Relaxed crystal structures

In2GaS (R-3m), relaxed in r2SCAN+rVV10:
{"group": "R-3m", "cell": {"a": 3.781, "c": 21.587}, "sites": [["Ga", "3a", 0, 0, 0], ["In", "6c", 0, 0, 0.2476], ["S", "3b", 0, 0, 0.5]]}

Al3Se (R-3m), relaxed in r2SCAN+rVV10:
{"group": "R-3m", "cell": {"a": 3.51, "c": 21.394}, "sites": [["Al", "3a", 0, 0, 0], ["Al", "6c", 0, 0, 0.2474], ["Se", "3b", 0, 0, 0.5]]}

Ga3Se (R-3m), relaxed in r2SCAN:
{"group": "R-3m", "cell": {"a": 3.675, "c": 20.438}, "sites": [["Ga", "3a", 0, 0, 0], ["Ga", "6c", 0, 0, 0.2495], ["Se", "3b", 0, 0, 0.5]]}

Al3Se (R-3m), relaxed in r2SCAN:
{"group": "R-3m", "cell": {"a": 3.524, "c": 21.397}, "sites": [["Al", "3a", 0, 0, 0], ["Al", "6c", 0, 0, 0.2475], ["Se", "3b", 0, 0, 0.5]]}
